Relaxed point defects in CdSbAlTe (Pmm2)

Each is one defect in a periodic cell, named by the atoms that it adds and removes. Nearby atoms may have rearranged, and its site needn't be the most stable one. Unless it was free, the lattice is the bulk crystal's, which may come from another functional.

One Te vacancy (Al16Cd16Sb16Te15), relaxed in r2SCAN+rVV10:
63
Lattice="0 0 -12.7772 8.8207 9.0075 6.3886 0 -18.0149 0" pbc="T T T"
Cd 0.022 -13.533 -12.65
Cd 0.022 -4.482 -12.65
Cd 0.075 0 -12.634
Sb 0.026 -15.778 -11.002
Sb 0.026 -2.237 -11.002
Al 2.205 -11.209 -9.682
Al 2.205 -6.805 -9.682
Al 2.205 -15.541 -9.566
Al 2.205 -2.474 -9.566
Te 2.205 -9.007 -8.097
Te 2.205 -13.374 -8.024
Te 2.205 -4.641 -8.024
Te 6.389 0 -8.034
Cd 0.778 0 -6.774
Cd 3.632 0 -6.774
Cd 4.442 -9.007 -6.277
Cd 8.724 0 -6.327
Cd 4.479 -4.482 -6.206
Cd 4.479 4.482 -6.206
Sb 0.039 -15.933 -4.877
Sb 0.039 -2.082 -4.877
Sb 4.371 -2.082 -4.877
Sb 4.371 2.082 -4.877
Sb 4.431 -11.248 -4.673
Sb 4.431 -6.767 -4.673
Sb 8.808 -2.241 -4.726
Sb 8.808 2.241 -4.726
Al 2.205 -15.758 -3.373
Al 2.205 -2.256 -3.373
Al 6.549 -2.192 -3.353
Al 6.549 2.192 -3.353
Al 2.205 -11.257 -3.256
Al 2.205 -6.757 -3.256
Al 6.614 -11.25 -3.198
Al 6.614 -6.765 -3.198
Te 2.205 0 -1.772
Te 2.205 -13.548 -1.749
Te 2.205 -9.007 -1.701
Te 2.205 -4.467 -1.749
Te 6.58 -4.434 -1.742
Te 6.569 0 -1.716
Te 6.58 4.434 -1.742
Te 6.842 -9.007 -1.645
Cd 4.507 -9.007 0.062
Cd 4.389 -4.482 0.127
Cd 4.335 0 0.143
Cd 8.789 0 0.112
Cd 4.389 4.482 0.127
Cd 8.752 -4.526 0.182
Cd 8.752 4.526 0.182
Sb 4.423 -11.248 1.662
Sb 4.423 -6.767 1.662
Sb 8.8 -2.24 1.716
Sb 8.8 2.24 1.716
Sb 4.384 -2.237 1.775
Sb 4.384 2.237 1.775
Al 6.682 -6.816 3.035
Al 6.682 6.816 3.035
Al 6.617 -2.242 3.191
Al 6.617 2.242 3.191
Te 6.651 -4.574 4.646
Te 6.651 4.574 4.646
Te 6.662 -9.007 4.673
